Relaxed surfaces of AlRh (Pm-3m)

Miller indices refer to the conventional cell with roughly a = 3.0 Å. A slab's termination, or an adsorbate's site, needn't be the most stable one. Unless it was free, the lattice is the bulk crystal's, which may come from another functional.

A (110) slab (5 Al and 5 Rh atoms), relaxed in r2SCAN:
10
Lattice="2.9777 0 0 0 4.2111 0 0 0 22.7621" pbc="T T F"
Al 0 0 7.102
Rh 1.489 2.106 7.265
Rh 1.489 0 9.311
Al 0 2.106 9.256
Al 0 0 11.381
Rh 1.489 2.106 11.381
Rh 1.489 0 13.451
Al 0 2.106 13.506
Rh 1.489 2.106 15.497
Al 0 0 15.661

A (110) slab with H added as an adsorbate (20 Al, 1 H and 20 Rh atoms), relaxed in r2SCAN with the first 24 atoms held:
41
Lattice="5.9553 4.2111 0 -5.9553 4.2111 0 0 0 22.7621" pbc="T T F"
Al 0 0 5.852
Al -2.978 4.211 5.852
Al 0 4.211 5.852
Al 2.978 4.211 5.852
Rh -1.489 2.106 6.015
Rh 1.489 2.106 6.015
Rh -1.489 6.317 6.015
Rh 1.489 6.317 6.015
Al -2.978 2.106 8.006
Al 0 2.106 8.006
Al 2.978 2.106 8.006
Al 0 6.317 8.006
Rh -4.466 4.211 8.061
Rh -1.489 4.211 8.061
Rh 1.489 4.211 8.061
Rh 4.466 4.211 8.061
Al 0 0 10.131
Rh -1.489 2.106 10.131
Rh 1.489 2.106 10.131
Al -2.978 4.211 10.131
Al 0 4.211 10.131
Al 2.978 4.211 10.131
Rh -1.489 6.317 10.131
Rh 1.489 6.317 10.131
Al 0 2.109 12.248
Rh -4.469 4.205 12.208
Rh -1.494 4.217 12.203
Rh 1.494 4.217 12.203
Rh 4.469 4.205 12.208
Al -2.972 6.317 12.254
Al 0 6.312 12.251
Al 2.972 6.317 12.254
Rh -1.506 2.102 14.241
Rh 1.506 2.102 14.241
Rh -1.447 6.298 14.293
Rh 1.447 6.298 14.293
Al 0 0.045 14.395
Al -2.984 4.206 14.427
Al 0 4.17 14.385
Al 2.984 4.206 14.427
H 0 6.727 15.332

A (110) slab with H added as an adsorbate (20 Al, 1 H and 20 Rh atoms), relaxed in r2SCAN with the first 24 atoms held:
41
Lattice="5.9553 4.2111 0 -5.9553 4.2111 0 0 0 22.7621" pbc="T T F"
Al 0 0 5.852
Al -2.978 4.211 5.852
Al 0 4.211 5.852
Al 2.978 4.211 5.852
Rh -1.489 2.106 6.015
Rh 1.489 2.106 6.015
Rh -1.489 6.317 6.015
Rh 1.489 6.317 6.015
Al -2.978 2.106 8.006
Al 0 2.106 8.006
Al 2.978 2.106 8.006
Al 0 6.317 8.006
Rh -4.466 4.211 8.061
Rh -1.489 4.211 8.061
Rh 1.489 4.211 8.061
Rh 4.466 4.211 8.061
Al 0 0 10.131
Rh -1.489 2.106 10.131
Rh 1.489 2.106 10.131
Al -2.978 4.211 10.131
Al 0 4.211 10.131
Al 2.978 4.211 10.131
Rh -1.489 6.317 10.131
Rh 1.489 6.317 10.131
Rh -4.466 4.202 12.196
Rh -1.492 4.205 12.206
Rh 1.489 4.237 12.199
Rh 4.47 4.205 12.206
Al -2.969 2.103 12.258
Al 0.006 2.107 12.252
Al 2.971 2.107 12.252
Al -0.009 6.315 12.258
Rh 1.489 2.09 14.231
Rh -1.472 2.088 14.252
Rh -1.505 6.299 14.252
Rh 1.489 6.28 14.294
Al -2.999 4.186 14.409
Al 0.005 4.199 14.413
Al 2.973 4.199 14.413
Al 0.021 8.397 14.409
H 1.489 7.1 15.697
